Relaxed point defects in Y3Lu2Ge5 (Cmcm)

Each is one defect in a periodic cell, named by the atoms that it adds and removes. Nearby atoms may have rearranged, and its site needn't be the most stable one. Unless it was free, the lattice is the bulk crystal's, which may come from another functional.

One Lu vacancy (Ge30Lu11Y18), relaxed in r2SCAN:
59
Lattice="0 -10.6235 0 0 0 11.7769 -10.5654 5.3118 0" pbc="T T T"
Y -0.031 -9.176 0.981
Ge -8.429 -6.187 0.981
Ge -4.268 -6.194 0.981
Y -2.118 -3.855 0.981
Ge -10.541 -0.918 0.981
Ge -2.178 -0.924 0.981
Ge -6.275 -0.797 0.981
Y -8.428 1.503 0.981
Lu -4.219 1.505 0.981
Y -2.139 -6.796 2.939
Lu -6.336 -6.713 2.915
Ge -8.363 -4.456 2.913
Ge -4.342 -4.43 2.9
Y -8.395 -1.503 2.924
Lu -4.242 -1.483 2.927
Y -0.009 -1.482 2.942
Ge -10.558 0.88 2.946
Ge -6.281 0.94 2.926
Ge -2.167 0.894 2.948
Ge -8.424 -6.219 4.899
Ge -4.266 -6.238 4.894
Y -10.563 -3.852 4.901
Lu -6.332 -3.861 4.911
Y -2.153 -3.848 4.897
Ge -6.28 -0.968 4.869
Ge -10.548 -0.906 4.901
Ge -2.174 -0.913 4.904
Y -8.408 1.471 4.901
Lu -4.241 1.466 4.902
Lu -6.328 -6.771 6.87
Y -2.14 -6.786 6.87
Ge -8.41 -4.394 6.87
Ge -4.278 -4.368 6.87
Ge -0.001 -4.415 6.87
Y -8.399 -1.461 6.87
Y -0.009 -1.474 6.87
Lu -4.252 -1.449 6.87
Ge -2.161 0.908 6.87
Ge -6.281 0.994 6.87
Ge -8.424 -6.219 8.841
Ge -4.266 -6.238 8.846
Y -10.563 -3.852 8.838
Lu -6.332 -3.861 8.829
Y -2.153 -3.848 8.843
Ge -10.548 -0.906 8.839
Ge -2.174 -0.913 8.835
Y -8.408 1.471 8.839
Lu -4.241 1.466 8.838
Ge -6.28 -0.968 8.871
Y -2.139 -6.796 10.8
Lu -6.336 -6.713 10.824
Ge -8.363 -4.456 10.827
Ge -4.342 -4.43 10.84
Y -8.395 -1.503 10.816
Lu -4.242 -1.483 10.813
Y -0.009 -1.482 10.797
Ge -10.558 0.88 10.794
Ge -6.281 0.94 10.814
Ge -2.167 0.894 10.792

One Y vacancy (Ge30Lu12Y17), relaxed in r2SCAN:
59
Lattice="0 -10.6235 0 0 0 11.7769 -10.5654 5.3118 0" pbc="T T T"
Ge -4.257 -6.262 0.981
Ge -8.375 -6.194 0.981
Ge 0 -6.119 0.981
Lu -6.297 -3.868 0.981
Y -2.152 -3.812 0.981
Ge -6.308 -0.951 0.981
Ge -2.191 -0.882 0.981
Lu -4.268 1.444 0.981
Y -8.414 1.5 0.981
Lu -6.32 -6.789 2.94
Y -2.126 -6.816 2.922
Ge -8.443 -4.447 2.905
Ge -4.272 -4.402 2.947
Ge 0 -4.401 2.931
Y -8.439 -1.504 2.922
Lu -4.245 -1.477 2.94
Y 0 -1.39 2.903
Ge -6.293 0.91 2.947
Ge -2.122 0.864 2.905
Y 0 -9.163 4.914
Ge -8.388 -6.215 4.895
Ge -4.263 -6.249 4.899
Ge 0 -6.235 4.874
Lu -6.332 -3.858 4.899
Y -2.139 -3.837 4.901
Ge -6.302 -0.938 4.899
Ge -2.177 -0.903 4.895
Y -8.427 1.475 4.901
Lu -4.233 1.454 4.899
Lu -6.323 -6.778 6.87
Y -2.134 -6.775 6.87
Ge -8.401 -4.396 6.87
Ge -4.281 -4.383 6.87
Ge 0 -4.364 6.87
Y -8.432 -1.464 6.87
Lu -4.243 -1.467 6.87
Y 0 -1.468 6.87
Ge -6.284 0.929 6.87
Ge -2.164 0.915 6.87
Y 0 -9.163 8.826
Ge -8.388 -6.215 8.844
Ge -4.263 -6.249 8.841
Lu -6.332 -3.858 8.841
Y -2.139 -3.837 8.839
Ge -6.302 -0.938 8.841
Ge -2.177 -0.903 8.844
Y -8.427 1.475 8.839
Lu -4.233 1.454 8.841
Ge 0 -6.235 8.866
Lu -6.32 -6.789 10.799
Y -2.126 -6.816 10.818
Ge -8.443 -4.447 10.835
Ge -4.272 -4.402 10.792
Ge 0 -4.401 10.808
Y -8.439 -1.504 10.818
Lu -4.245 -1.477 10.799
Y 0 -1.39 10.837
Ge -6.293 0.91 10.792
Ge -2.122 0.864 10.835

One Ge vacancy (Ge29Lu12Y18), relaxed in r2SCAN:
59
Lattice="0 -10.6235 0 0 0 11.7769 -10.5654 5.3118 0" pbc="T T T"
Ge -4.276 -6.256 0.981
Ge -8.411 -6.234 0.981
Lu -6.332 -3.924 0.981
Y -10.558 -3.837 0.981
Y -2.157 -3.831 0.981
Ge -10.505 -0.889 0.981
Ge -2.232 -0.892 0.981
Y -8.383 1.473 0.981
Lu -4.273 1.462 0.981
Lu -6.328 -6.803 2.948
Y -2.136 -6.782 2.937
Y -8.357 -1.476 2.942
Lu -4.306 -1.464 2.937
Y -0.013 -1.467 2.937
Ge -10.558 0.9 2.939
Ge -6.281 0.862 2.918
Ge -2.163 0.912 2.942
Ge -8.402 -4.411 2.952
Ge -4.286 -4.388 2.954
Y -0.002 -9.152 4.902
Ge -8.415 -6.213 4.909
Ge -4.27 -6.232 4.909
Lu -6.331 -3.836 4.891
Y -2.144 -3.835 4.902
Ge -10.545 -0.895 4.891
Ge -6.288 -0.92 4.916
Ge -2.184 -0.902 4.889
Y -8.389 1.478 4.894
Lu -4.265 1.47 4.894
Y -2.132 -6.781 6.87
Lu -6.33 -6.747 6.87
Ge -8.408 -4.403 6.87
Ge -4.279 -4.377 6.87
Y -8.414 -1.467 6.87
Lu -4.243 -1.456 6.87
Y -0.016 -1.466 6.87
Ge -10.552 0.903 6.87
Ge -2.176 0.911 6.87
Ge -6.284 0.991 6.87
Y -0.002 -9.152 8.838
Ge -8.415 -6.213 8.831
Ge -4.27 -6.232 8.831
Lu -6.331 -3.836 8.849
Y -2.144 -3.835 8.838
Ge -10.545 -0.895 8.849
Ge -6.288 -0.92 8.823
Y -8.389 1.478 8.846
Lu -4.265 1.47 8.846
Ge -2.184 -0.902 8.85
Lu -6.328 -6.803 10.792
Y -2.136 -6.782 10.802
Ge -8.402 -4.411 10.788
Ge -4.286 -4.388 10.786
Y -8.357 -1.476 10.798
Lu -4.306 -1.464 10.802
Y -0.013 -1.467 10.803
Ge -10.558 0.9 10.801
Ge -6.281 0.862 10.822
Ge -2.163 0.912 10.797
